Relaxed crystal structures

Ag2SiS3 (P21/c), relaxed in HSE06:
{"group": "P2_1/c", "cell": {"a": 6.744, "b": 6.696, "c": 13.421, "beta": 118.75}, "sites": [["Ag", "4e", 0.007, 0.1078, 0.3847], ["Ag", "4e", 0.2671, 0.5074, 0.7451], ["Si", "4e", 0.3417, 0.6523, 0.496], ["S", "4e", 0.068, 0.7524, 0.3438], ["S", "4e", 0.3461, 0.1703, 0.0135], ["S", "4e", 0.376, 0.7118, 0.1442]]}

Na2SiO3 (Cmc21), relaxed in HSE06:
{"group": "Cmc2_1", "cell": {"a": 10.528, "b": 6.088, "c": 4.82}, "sites": [["Na", "8b", 0.1655, 0.3389, 0], ["Si", "4a", 0, 0.1577, 0.5363], ["O", "8b", 0.1294, 0.288, 0.4809], ["O", "4a", 0, 0.084, 0.8725]]}

Sr5H2Si2O8 (P21/c), relaxed in HSE06:
{"group": "P2_1/c", "cell": {"a": 9.335, "b": 5.227, "c": 12.274, "beta": 108.73}, "sites": [["Sr", "2d", 0.5, 0.5, 0], ["Sr", "4e", 0.3113, -0.0035, 0.1673], ["Sr", "4e", 0.0771, 0.488, 0.878], ["Si", "4e", 0.7031, 0.0711, 0.1474], ["O", "4e", 0.7087, 0.1886, 0.0241], ["O", "4e", 0.7034, 0.7596, 0.15], ["O", "4e", 0.5524, 0.1937, 0.1698], ["O", "4e", 0.8497, 0.1975, 0.2463], ["H", "4e", 0.112, 0.2844, 0.0606]]}

Rb2CaSiO4 (I-4), relaxed in HSE06:
{"group": "I-4", "cell": {"a": 5.925, "c": 8.216}, "sites": [["Rb", "2b", 0, 0, 0.5], ["Rb", "2d", 0, 0.5, 0.75], ["Ca", "2c", 0, 0.5, 0.25], ["Si", "2a", 0, 0, 0], ["O", "8g", 0.1113, 0.201, 0.1122]]}

Na16Si7O20(O2)2 (P1), relaxed in HSE06:
{"group": "P1", "cell": {"a": 10.571, "b": 6.043, "c": 9.846, "alpha": 89.97, "beta": 88.21, "gamma": 89.05}, "sites": [["Na", "1a", 0.1655, 0.3389, 0], ["Na", "1a", 0.8412, 0.3338, -0.0022], ["Na", "1a", 0.1974, 0.3449, 0.5287], ["Na", "1a", 0.8701, 0.3446, 0.4998], ["Na", "1a", 0.1616, 0.7758, 0.2643], ["Na", "1a", 0.8335, 0.7549, 0.2741], ["Na", "1a", 0.1726, 0.6665, 0.766], ["Na", "1a", 0.8392, 0.672, 0.7494], ["Na", "1a", 0.6747, 0.8502, 0.0109], ["Na", "1a", 0.338, 0.8466, 0.0138], ["Na", "1a", 0.6653, 0.8616, 0.5125], ["Na", "1a", 0.3292, 0.8546, 0.5068], ["Na", "1a", 0.6696, 0.1671, 0.2525], ["Na", "1a", 0.3498, 0.171, 0.2775], ["Na", "1a", 0.6828, 0.179, 0.7584], ["Na", "1a", 0.3566, 0.1679, 0.761], ["Si", "1a", 0.0149, 0.1616, 0.7689], ["Si", "1a", 0.0166, 0.8445, 0.5268], ["Si", "1a", -0.0036, 0.849, 0.0173], ["Si", "1a", 0.5028, 0.6665, 0.2775], ["Si", "1a", 0.5076, 0.6717, 0.7781], ["Si", "1a", 0.5232, 0.3586, 0.5274], ["Si", "1a", 0.5035, 0.3549, 0.0274], ["O", "1a", 0.1566, 0.1073, 0.3719], ["O", "1a", 0.871, 0.1014, 0.1826], ["O", "1a", 0.0358, 0.0899, 0.4472], ["O", "1a", 0.9814, 0.9525, 0.1747], ["O", "1a", 0.1463, 0.2888, 0.7516], ["O", "1a", 0.8882, 0.2977, 0.737], ["O", "1a", 0.1359, 0.6865, 0.4983], ["O", "1a", 0.8802, 0.7431, 0.4988], ["O", "1a", 0.1299, 0.7164, 1.0151], ["O", "1a", 0.8759, 0.7077, 0.9805], ["O", "1a", 0.0077, 0.0843, 0.9307], ["O", "1a", 0.0162, 0.9159, 0.6915], ["O", "1a", 0.6301, 0.798, 0.248], ["O", "1a", 0.3743, 0.7975, 0.2492], ["O", "1a", 0.6325, 0.8124, 0.7493], ["O", "1a", 0.3742, 0.791, 0.7527], ["O", "1a", 0.6587, 0.248, 0.4904], ["O", "1a", 0.4037, 0.2056, 0.509], ["O", "1a", 0.6325, 0.2221, 0.9943], ["O", "1a", 0.3732, 0.2285, 1.0062], ["O", "1a", 0.503, 0.596, 0.4429], ["O", "1a", 0.5052, 0.5955, 0.9431], ["O", "1a", 0.5203, 0.4328, 0.6925], ["O", "1a", 0.5056, 0.4254, 0.1934]]}

Li16Ca8Si7O28(O2)2 (I-42m), relaxed in HSE06:
{"group": "I-42m", "cell": {"a": 9.946, "c": 13.37}, "sites": [["Li", "16j", -0.0106, 0.2339, 0.1273], ["Li", "16j", -0.0037, 0.2519, 0.3751], ["Ca", "4e", 0, 0, 0.2585], ["Ca", "4d", 0, 0.5, 0.25], ["Ca", "8i", 0.2516, 0.2516, -0.0027], ["Si", "2b", 0, 0, 0.5], ["Si", "4c", 0, 0.5, 0], ["Si", "8i", 0.2425, 0.2425, 0.2444], ["O", "8i", 0.0528, 0.0528, 0.0976], ["O", "8i", 0.0973, 0.0973, 0.5674], ["O", "16j", 0.0971, 0.5966, 0.0686], ["O", "8i", 0.3403, 0.3403, 0.307], ["O", "8i", 0.1533, 0.1533, 0.3227], ["O", "16j", 0.3343, 0.1444, 0.1731]]}

Li20Sr10GeSi8O36(O2)2 (P1), relaxed in HSE06:
{"group": "P1", "cell": {"a": 10.015, "b": 8.747, "c": 11.274, "alpha": 104.97, "beta": 77.02, "gamma": 107.03}, "sites": [["Li", "1a", 0.3, 0.05, 0.85], ["Li", "1a", 0.3965, 0.6233, 0.0405], ["Li", "1a", 0.517, 0.2275, 0.2426], ["Li", "1a", 0.6107, 0.8189, 0.4376], ["Li", "1a", 0.7029, 0.407, 0.6319], ["Li", "1a", 0.7849, -0.0078, 0.8467], ["Li", "1a", 0.8927, 0.5959, 0.0171], ["Li", "1a", 0.0224, 0.211, 0.2423], ["Li", "1a", 0.0956, 0.8199, 0.4412], ["Li", "1a", 0.2024, 0.4101, 0.6513], ["Li", "1a", 0.1989, 0.9465, 0.1586], ["Li", "1a", 0.3059, 0.5273, 0.3493], ["Li", "1a", 0.3922, 0.1221, 0.5485], ["Li", "1a", 0.4911, 0.7167, 0.737], ["Li", "1a", 0.608, 0.3168, 0.9437], ["Li", "1a", 0.702, 0.9037, 0.1155], ["Li", "1a", 0.8092, 0.5176, 0.3324], ["Li", "1a", 0.9087, 0.1003, 0.5336], ["Li", "1a", -0.0124, 0.6842, 0.7453], ["Li", "1a", 0.1275, 0.3296, 0.9306], ["Sr", "1a", 0.3126, 0.2886, 0.1019], ["Sr", "1a", 0.6896, 0.6443, 0.8767], ["Sr", "1a", 0.4083, 0.8723, 0.2955], ["Sr", "1a", 0.5057, 0.4695, 0.4923], ["Sr", "1a", 0.6013, 0.0664, 0.6874], ["Sr", "1a", 0.8343, 0.2593, 0.0843], ["Sr", "1a", 0.894, 0.8589, 0.2562], ["Sr", "1a", 0.0024, 0.457, 0.4872], ["Sr", "1a", 0.0759, 0.0314, 0.7088], ["Sr", "1a", 0.1944, 0.7124, 0.9064], ["Si", "1a", 0.1041, 0.5708, 0.1896], ["Si", "1a", 0.2128, 0.1762, 0.4051], ["Si", "1a", 0.2993, 0.7717, 0.5949], ["Si", "1a", 0.4086, 0.3797, 0.7915], ["Si", "1a", 0.6071, 0.5669, 0.1844], ["Si", "1a", 0.7106, 0.1624, 0.3832], ["Si", "1a", 0.8001, 0.7582, 0.5855], ["Si", "1a", 0.897, 0.338, 0.7838], ["Ge", "1a", 0.4909, -0.0277, -0.0066], ["O", "1a", 0.1575, 0.0227, 0.0158], ["O", "1a", 0.0691, 0.1434, 0.0569], ["O", "1a", 0.8716, 0.8148, 0.0082], ["O", "1a", 0.9158, 0.858, 0.8833], ["O", "1a", 0.2634, 0.5578, 0.1899], ["O", "1a", 0.092, 0.7575, 0.2558], ["O", "1a", 0.9879, 0.4376, 0.2654], ["O", "1a", 0.0668, 0.5214, 0.047], ["O", "1a", 0.3721, 0.1483, 0.3866], ["O", "1a", 0.2185, 0.3696, 0.4658], ["O", "1a", 0.1, 0.057, 0.4931], ["O", "1a", 0.1657, 0.1336, 0.2693], ["O", "1a", 0.4587, 0.7448, 0.5786], ["O", "1a", 0.3041, 0.9645, 0.6587], ["O", "1a", 0.184, 0.655, 0.6843], ["O", "1a", 0.2529, 0.7263, 0.4566], ["O", "1a", 0.5655, 0.3466, 0.7801], ["O", "1a", 0.4078, 0.5721, 0.8546], ["O", "1a", 0.2957, 0.2661, 0.8801], ["O", "1a", 0.3659, 0.331, 0.6534], ["O", "1a", 0.6476, 0.9158, 0.9734], ["O", "1a", 0.5181, 0.1785, 0.0639], ["O", "1a", 0.357, 0.8504, 0.0842], ["O", "1a", 0.4342, 0.9284, 0.8489], ["O", "1a", 0.7637, 0.5307, 0.1669], ["O", "1a", 0.6255, 0.7638, 0.243], ["O", "1a", 0.4905, 0.4607, 0.2782], ["O", "1a", 0.5521, 0.5207, 0.051], ["O", "1a", 0.8662, 0.1287, 0.3738], ["O", "1a", 0.7186, 0.3559, 0.4458], ["O", "1a", 0.5898, 0.0451, 0.4681], ["O", "1a", 0.6714, 0.1183, 0.242], ["O", "1a", 0.9533, 0.7258, 0.5866], ["O", "1a", 0.8072, 0.9473, 0.6601], ["O", "1a", 0.6729, 0.6332, 0.6582], ["O", "1a", 0.7722, 0.7311, 0.4426], ["O", "1a", 0.0521, 0.308, 0.7778], ["O", "1a", 0.9009, 0.528, 0.8453], ["O", "1a", 0.7785, 0.2225, 0.8722], ["O", "1a", 0.8538, 0.2972, 0.6447]]}

Na15LiSi7O20(O2)2 (P1), relaxed in HSE06:
{"group": "P1", "cell": {"a": 10.672, "b": 6.052, "c": 9.814, "alpha": 90.05, "beta": 87.67, "gamma": 89.46}, "sites": [["Li", "1a", 0.0347, 0.2018, 0.2659], ["Na", "1a", 0.8531, 0.3463, -0.0087], ["Na", "1a", 0.2129, 0.3551, 0.5273], ["Na", "1a", 0.8646, 0.3543, 0.5111], ["Na", "1a", 0.1696, 0.7605, 0.2585], ["Na", "1a", 0.828, 0.7462, 0.2638], ["Na", "1a", 0.1719, 0.6326, 0.7982], ["Na", "1a", 0.8369, 0.6763, 0.7556], ["Na", "1a", 0.6646, 0.8554, 0.006], ["Na", "1a", 0.3361, 0.8332, 0.0166], ["Na", "1a", 0.6642, 0.863, 0.5119], ["Na", "1a", 0.3292, 0.8546, 0.5135], ["Na", "1a", 0.6729, 0.1745, 0.2542], ["Na", "1a", 0.3646, 0.1599, 0.2631], ["Na", "1a", 0.6842, 0.1791, 0.758], ["Na", "1a", 0.3475, 0.1619, 0.7839], ["Si", "1a", 0.017, 0.1579, 0.7648], ["Si", "1a", 0.0155, 0.8377, 0.5242], ["Si", "1a", -0.0066, 0.8603, 0.0183], ["Si", "1a", 0.5066, 0.6664, 0.279], ["Si", "1a", 0.5052, 0.6642, 0.7782], ["Si", "1a", 0.5254, 0.3548, 0.5266], ["Si", "1a", 0.5176, 0.3486, 0.0279], ["O", "1a", 0.1593, 0.1121, 0.3716], ["O", "1a", 0.8816, 0.1487, 0.1952], ["O", "1a", 0.0376, 0.0912, 0.4471], ["O", "1a", 0.9743, 0.9682, 0.1786], ["O", "1a", 0.1485, 0.2734, 0.7366], ["O", "1a", 0.8929, 0.3002, 0.7349], ["O", "1a", 0.1323, 0.6836, 0.4852], ["O", "1a", 0.8798, 0.7448, 0.4903], ["O", "1a", 0.124, 0.733, 0.0262], ["O", "1a", 0.8704, 0.7202, 0.992], ["O", "1a", 0.0019, 0.0848, 0.9267], ["O", "1a", 0.0129, 0.9074, 0.6885], ["O", "1a", 0.6286, 0.8123, 0.2483], ["O", "1a", 0.3757, 0.784, 0.2531], ["O", "1a", 0.6296, 0.8069, 0.7484], ["O", "1a", 0.3722, 0.7803, 0.7553], ["O", "1a", 0.6618, 0.2485, 0.4938], ["O", "1a", 0.4095, 0.201, 0.4975], ["O", "1a", 0.6515, 0.2367, 0.9936], ["O", "1a", 0.3993, 0.1941, 0.0126], ["O", "1a", 0.5097, 0.5953, 0.4445], ["O", "1a", 0.5052, 0.5871, 0.943], ["O", "1a", 0.5167, 0.4248, 0.6926], ["O", "1a", 0.518, 0.4277, 0.1937]]}

Na23LiGe2Si9O32(O2)2 (P1), relaxed in HSE06:
{"group": "P1", "cell": {"a": 10.64, "b": 6.09, "c": 14.687, "alpha": 90.82, "beta": 87.9, "gamma": 89.17}, "sites": [["Li", "1a", 0.0355, 0.1665, 0.172], ["Na", "1a", 0.8369, 0.3722, 0.9885], ["Na", "1a", 0.2066, 0.3243, 0.3561], ["Na", "1a", 0.8643, 0.3404, 0.3388], ["Na", "1a", 0.1846, 0.7163, 0.1839], ["Na", "1a", 0.8332, 0.6693, 0.1664], ["Na", "1a", 0.1799, 0.6593, 0.511], ["Na", "1a", 0.8406, 0.6699, 0.5126], ["Na", "1a", 0.6523, 0.8569, 0.0027], ["Na", "1a", 0.3247, 0.8433, 0.0139], ["Na", "1a", 0.6747, 0.8508, 0.339], ["Na", "1a", 0.3488, 0.8418, 0.3404], ["Na", "1a", 0.6855, 0.1615, 0.1665], ["Na", "1a", 0.367, 0.1539, 0.1773], ["Na", "1a", 0.6865, 0.1722, 0.5097], ["Na", "1a", 0.3623, 0.1563, 0.5076], ["Na", "1a", 0.1803, 0.343, 0.6666], ["Na", "1a", 0.8429, 0.356, 0.6723], ["Na", "1a", 0.6647, 0.8522, 0.6746], ["Na", "1a", 0.3373, 0.8527, 0.6799], ["Na", "1a", 0.162, 0.6633, 0.8356], ["Na", "1a", 0.8285, 0.6858, 0.8327], ["Na", "1a", 0.669, 0.1767, 0.8353], ["Na", "1a", 0.3258, 0.1809, 0.8595], ["Ge", "1a", 0.02, 0.829, 0.3533], ["Ge", "1a", 0.9745, 0.909, 0.019], ["Si", "1a", 0.0148, 0.1596, 0.5209], ["Si", "1a", 0.5149, 0.6574, 0.1868], ["Si", "1a", 0.5131, 0.6641, 0.5192], ["Si", "1a", 0.5307, 0.3477, 0.3524], ["Si", "1a", 0.5104, 0.3467, 0.0186], ["Si", "1a", 0.0039, 0.8546, 0.6846], ["Si", "1a", 0.0038, 0.186, 0.841], ["Si", "1a", 0.507, 0.3533, 0.6848], ["Si", "1a", 0.4928, 0.6656, 0.8542], ["O", "1a", 0.1617, 0.0898, 0.2427], ["O", "1a", 0.8898, 0.2868, 0.1368], ["O", "1a", 0.0453, 0.0971, 0.3003], ["O", "1a", 0.8936, 1.0462, 0.1227], ["O", "1a", 0.1486, 0.272, 0.5039], ["O", "1a", 0.8923, 0.3015, 0.4974], ["O", "1a", 0.1534, 0.672, 0.3384], ["O", "1a", 0.8809, 0.7169, 0.3223], ["O", "1a", 0.1129, 0.7967, 0.0511], ["O", "1a", 0.857, 0.7366, 0.9892], ["O", "1a", 0.0021, 0.1388, 0.9519], ["O", "1a", 0.0078, 0.9097, 0.471], ["O", "1a", 0.6375, 0.7978, 0.1656], ["O", "1a", 0.3846, 0.7821, 0.173], ["O", "1a", 0.6382, 0.8041, 0.5021], ["O", "1a", 0.3823, 0.7818, 0.4984], ["O", "1a", 0.6633, 0.228, 0.3296], ["O", "1a", 0.4087, 0.2034, 0.338], ["O", "1a", 0.6424, 0.2311, 0.9914], ["O", "1a", 0.3891, 0.199, 0.0113], ["O", "1a", 0.5197, 0.5845, 0.2969], ["O", "1a", 0.495, 0.5854, 0.9637], ["O", "1a", 0.5276, 0.4235, 0.4631], ["O", "1a", 0.5197, 0.4195, 0.1298], ["O", "1a", 0.0038, 0.0953, 0.6309], ["O", "1a", 0.1333, 0.7223, 0.6642], ["O", "1a", 0.875, 0.7299, 0.6672], ["O", "1a", 0.0012, 0.9311, 0.7949], ["O", "1a", 0.1324, 0.3026, 0.8142], ["O", "1a", 0.8745, 0.3142, 0.8231], ["O", "1a", 0.5073, 0.5935, 0.6297], ["O", "1a", 0.6403, 0.2303, 0.6681], ["O", "1a", 0.3856, 0.216, 0.6608], ["O", "1a", 0.4942, 0.4278, 0.7954], ["O", "1a", 0.6189, 0.7989, 0.8324], ["O", "1a", 0.3621, 0.7947, 0.8417]]}

Na7ZnAlSi3O12 (P1), relaxed in r2SCAN:
{"group": "P1", "cell": {"a": 5.939, "b": 6.043, "c": 9.65, "alpha": 89.83, "beta": 90.01, "gamma": 119.4}, "sites": [["Zn", "1a", 0.335, 0.5219, -0.0033], ["Na", "1a", 0.6397, 0.1685, 0.0032], ["Na", "1a", 0.3282, 0.5043, 0.5125], ["Na", "1a", 0.6793, 0.1818, 0.4869], ["Na", "1a", 0.3219, 0.819, 0.2558], ["Na", "1a", 0.6589, 0.4985, 0.2565], ["Na", "1a", 0.3425, 0.8411, 0.7407], ["Na", "1a", 0.687, 0.5135, 0.7404], ["Al", "1a", -0.0045, 0.1586, 0.2508], ["Si", "1a", 0.0054, 0.1674, 0.7757], ["Si", "1a", -0.0224, 0.8191, 0.0157], ["Si", "1a", 0.0133, 0.8656, 0.5161], ["O", "1a", 0.2677, 0.4317, 0.19], ["O", "1a", 0.7085, 0.1586, 0.2352], ["O", "1a", 0.2719, 0.435, 0.7682], ["O", "1a", 0.7466, 0.1749, 0.7416], ["O", "1a", 0.2665, 0.8374, 0.4958], ["O", "1a", 0.7438, 0.6069, 0.4946], ["O", "1a", 0.2257, 0.7892, 0.9719], ["O", "1a", 0.6989, 0.5797, 0.9758], ["O", "1a", 0.0358, 0.1139, 0.4333], ["O", "1a", -0.0029, 0.0772, 0.9402], ["O", "1a", -0.0101, 0.8812, 0.18], ["O", "1a", 0.0206, 0.942, 0.6861]]}

Na7AgSi4O12 (P1), relaxed in r2SCAN:
{"group": "P1", "cell": {"a": 6.094, "b": 6.093, "c": 9.628, "alpha": 90.02, "beta": 89.92, "gamma": 120.33}, "sites": [["Ag", "1a", 0.356, 0.5348, 0.0034], ["Na", "1a", 0.6789, 0.1768, -0.0004], ["Na", "1a", 0.3324, 0.5056, 0.4985], ["Na", "1a", 0.6696, 0.1737, 0.4996], ["Na", "1a", 0.3324, 0.8304, 0.2507], ["Na", "1a", 0.6709, 0.496, 0.2492], ["Na", "1a", 0.3305, 0.8252, 0.7485], ["Na", "1a", 0.6658, 0.4924, 0.75], ["Si", "1a", 0, 0.1587, 0.2699], ["Si", "1a", -0.0018, 0.1568, 0.7666], ["Si", "1a", 0.0044, 0.8492, 0.0182], ["Si", "1a", -0.0015, 0.8402, 0.5186], ["O", "1a", 0.2624, 0.4212, 0.2475], ["O", "1a", 0.7428, 0.1607, 0.2407], ["O", "1a", 0.2589, 0.4153, 0.7353], ["O", "1a", 0.7406, 0.1589, 0.7381], ["O", "1a", 0.2588, 0.8426, 0.4902], ["O", "1a", 0.7399, 0.5793, 0.4893], ["O", "1a", 0.2686, 0.8606, 0.9882], ["O", "1a", 0.754, 0.579, 0.9903], ["O", "1a", -0.0032, 0.0821, 0.4376], ["O", "1a", -0.0078, 0.081, 0.935], ["O", "1a", 0.002, 0.9191, 0.1863], ["O", "1a", -0.0035, 0.9115, 0.6871]]}

Li7CuSi4O12 (P1), relaxed in r2SCAN:
{"group": "P1", "cell": {"a": 5.434, "b": 5.411, "c": 9.408, "alpha": 90.13, "beta": 89.66, "gamma": 119.98}, "sites": [["Cu", "1a", 0.3971, 0.5801, 0.0037], ["Li", "1a", 0.6641, 0.1733, 0.0019], ["Li", "1a", 0.3479, 0.5168, 0.4973], ["Li", "1a", 0.65, 0.1697, 0.4998], ["Li", "1a", 0.3527, 0.8343, 0.2556], ["Li", "1a", 0.6547, 0.4798, 0.252], ["Li", "1a", 0.3489, 0.8294, 0.7439], ["Li", "1a", 0.6456, 0.4746, 0.7502], ["Si", "1a", 0.001, 0.1713, 0.2495], ["Si", "1a", -0.0055, 0.1691, 0.7445], ["Si", "1a", -0.0034, 0.8251, 0.498], ["Si", "1a", 0.0033, 0.8391, 0.9956], ["O", "1a", 0.2941, 0.4585, 0.2182], ["O", "1a", 0.7143, 0.1659, 0.2075], ["O", "1a", 0.286, 0.4487, 0.7026], ["O", "1a", 0.7093, 0.1655, 0.7011], ["O", "1a", 0.288, 0.836, 0.458], ["O", "1a", 0.7106, 0.5426, 0.455], ["O", "1a", 0.2983, 0.8658, 0.9477], ["O", "1a", 0.7296, 0.5396, 0.956], ["O", "1a", -0.0059, 0.1069, 0.4239], ["O", "1a", -0.0205, 0.1041, 0.9197], ["O", "1a", 0.0078, 0.8939, 0.1714], ["O", "1a", -0.0077, 0.8815, 0.673]]}

Na23AgSi12O36 (P1), relaxed in HSE06:
{"group": "P1", "cell": {"a": 10.533, "b": 10.561, "c": 11.416, "alpha": 62.43, "beta": 90.01, "gamma": 119.97}, "sites": [["Ag", "1a", 0.2946, 0.2339, 0.0051], ["Na", "1a", 0.9534, 0.227, -0.0002], ["Na", "1a", 0.1121, 0.8918, 0.5008], ["Na", "1a", 0.7819, 0.8934, 0.5003], ["Na", "1a", 0.9684, 0.6067, 0.2503], ["Na", "1a", 0.6384, 0.6078, 0.2493], ["Na", "1a", 0.8039, 0.2751, 0.7506], ["Na", "1a", 0.4701, 0.2731, 0.7493], ["Na", "1a", 0.6123, 0.8944, 0.0001], ["Na", "1a", 0.2778, 0.8916, 0.0001], ["Na", "1a", 0.4465, 0.5611, 0.4978], ["Na", "1a", 0.1144, 0.5591, 0.5006], ["Na", "1a", 0.3021, 0.2737, 0.2522], ["Na", "1a", 0.9715, 0.2744, 0.2496], ["Na", "1a", 0.1344, 0.9406, 0.7493], ["Na", "1a", 0.8032, 0.9399, 0.7512], ["Na", "1a", 0.945, 0.559, -0.0005], ["Na", "1a", 0.616, 0.5597, 0.0001], ["Na", "1a", 0.7783, 0.2265, 0.5004], ["Na", "1a", 0.4467, 0.2259, 0.4998], ["Na", "1a", 0.6383, 0.9419, 0.2499], ["Na", "1a", 0.3054, 0.9385, 0.2517], ["Na", "1a", 0.4693, 0.6062, 0.7487], ["Na", "1a", 0.1391, 0.6076, 0.7498], ["Si", "1a", 0.9413, 0.8825, 0.0181], ["Si", "1a", 0.9633, 0.9253, 0.2694], ["Si", "1a", 0.7739, 0.5486, 0.5184], ["Si", "1a", 0.7963, 0.5926, 0.7678], ["Si", "1a", 0.2754, 0.5531, 0.0177], ["Si", "1a", 0.2964, 0.5934, 0.2684], ["Si", "1a", 0.107, 0.2161, 0.5178], ["Si", "1a", 0.1298, 0.2598, 0.767], ["Si", "1a", 0.6116, 0.2165, 0.0185], ["Si", "1a", 0.6296, 0.2595, 0.2684], ["Si", "1a", 0.4423, 0.883, 0.5187], ["Si", "1a", 0.4632, 0.9277, 0.7678], ["O", "1a", 0.0346, 0.8126, 0.9902], ["O", "1a", 0.7764, 0.8129, 0.9927], ["O", "1a", 0.1446, 0.0264, 0.2483], ["O", "1a", 0.8889, 0.0328, 0.2403], ["O", "1a", 0.8702, 0.4815, 0.4908], ["O", "1a", 0.6108, 0.48, 0.49], ["O", "1a", 0.9783, 0.6968, 0.7405], ["O", "1a", 0.7207, 0.6987, 0.7406], ["O", "1a", 0.0477, 0.0976, 0.9339], ["O", "1a", 0.9125, 0.8217, 0.1856], ["O", "1a", 0.8803, 0.7639, 0.4367], ["O", "1a", 0.742, 0.4859, 0.6863], ["O", "1a", 0.3759, 0.4913, 0.9871], ["O", "1a", 0.1121, 0.4823, 0.9903], ["O", "1a", 0.4785, 0.6991, 0.2409], ["O", "1a", 0.219, 0.6977, 0.2408], ["O", "1a", 0.2019, 0.1472, 0.4908], ["O", "1a", 0.944, 0.1488, 0.4891], ["O", "1a", 0.3126, 0.3664, 0.7345], ["O", "1a", 0.0542, 0.3659, 0.7404], ["O", "1a", 0.3819, 0.7679, 0.9361], ["O", "1a", 0.2442, 0.4879, 0.1856], ["O", "1a", 0.2157, 0.4317, 0.4357], ["O", "1a", 0.0741, 0.1529, 0.6854], ["O", "1a", 0.7087, 0.1499, 0.992], ["O", "1a", 0.4487, 0.1426, 0.9888], ["O", "1a", 0.8116, 0.365, 0.24], ["O", "1a", 0.5528, 0.3645, 0.241], ["O", "1a", 0.538, 0.8155, 0.4903], ["O", "1a", 0.2784, 0.8135, 0.4917], ["O", "1a", 0.6451, 0.0331, 0.7412], ["O", "1a", 0.3855, 0.032, 0.7387], ["O", "1a", 0.7154, 0.4314, 0.9359], ["O", "1a", 0.5763, 0.1536, 0.1859], ["O", "1a", 0.5493, 0.0985, 0.436], ["O", "1a", 0.4118, 0.8208, 0.6864]]}

K7AgSi4O12 (Pm), relaxed in r2SCAN:
{"group": "Pm", "cell": {"a": 6.453, "b": 10.568, "c": 6.52, "beta": 119.14}, "sites": [["K", "1a", 0, 0, 0], ["K", "1a", 0.3041, 0, 0.6177], ["K", "1b", 0.3192, 0.5, 0.6316], ["K", "2c", 0.6252, 0.2545, 0.9971], ["K", "2c", 0.9346, 0.2515, 0.6247], ["Ag", "1b", 0.9659, 0.5, 0.9797], ["Si", "1a", 0.6053, 0, 0.2979], ["Si", "1b", 0.646, 0.5, 0.331], ["Si", "2c", 0.31, 0.2574, 0.3059], ["O", "1a", 0.6396, 0, 0.0706], ["O", "1a", 0.8413, 0, 0.5483], ["O", "1b", 0.6648, 0.5, 0.0945], ["O", "1b", 0.8897, 0.5, 0.5764], ["O", "2c", 0.0636, 0.2753, 0.0667], ["O", "2c", 0.2985, 0.2484, 0.5449], ["O", "2c", 0.4357, 0.1245, 0.277], ["O", "2c", 0.4962, 0.3721, 0.33]]}

Na7AuSi4O12 (P1), relaxed in r2SCAN:
{"group": "P1", "cell": {"a": 6.191, "b": 6.244, "c": 9.583, "alpha": 89.93, "beta": 89.83, "gamma": 121.49}, "sites": [["Au", "1a", 0.2861, 0.4531, 1.0131], ["Na", "1a", 0.6815, 0.1623, 0.0158], ["Na", "1a", 0.3378, 0.5197, 0.5025], ["Na", "1a", 0.6651, 0.1849, 0.494], ["Na", "1a", 0.3268, 0.83, 0.2396], ["Na", "1a", 0.671, 0.4917, 0.2441], ["Na", "1a", 0.3429, 0.8345, 0.7655], ["Na", "1a", 0.6729, 0.4849, 0.7718], ["Si", "1a", -0.0026, 0.1555, 0.2687], ["Si", "1a", -0.0163, 0.1396, 0.7732], ["Si", "1a", -0.0076, 0.8367, 0.018], ["Si", "1a", 0.0094, 0.851, 0.5161], ["O", "1a", 0.26, 0.4214, 0.2315], ["O", "1a", 0.7431, 0.16, 0.256], ["O", "1a", 0.2552, 0.4074, 0.7904], ["O", "1a", 0.7587, 0.1698, 0.7176], ["O", "1a", 0.2519, 0.8295, 0.4841], ["O", "1a", 0.7377, 0.6015, 0.4915], ["O", "1a", 0.2779, 0.923, 0.9853], ["O", "1a", 0.786, 0.5468, 1.0052], ["O", "1a", 0.0356, 0.1026, 0.4344], ["O", "1a", 0.8866, -0.0139, 0.9228], ["O", "1a", 0.981, 0.9162, 0.1854], ["O", "1a", 0.0329, 0.942, 0.6819]]}
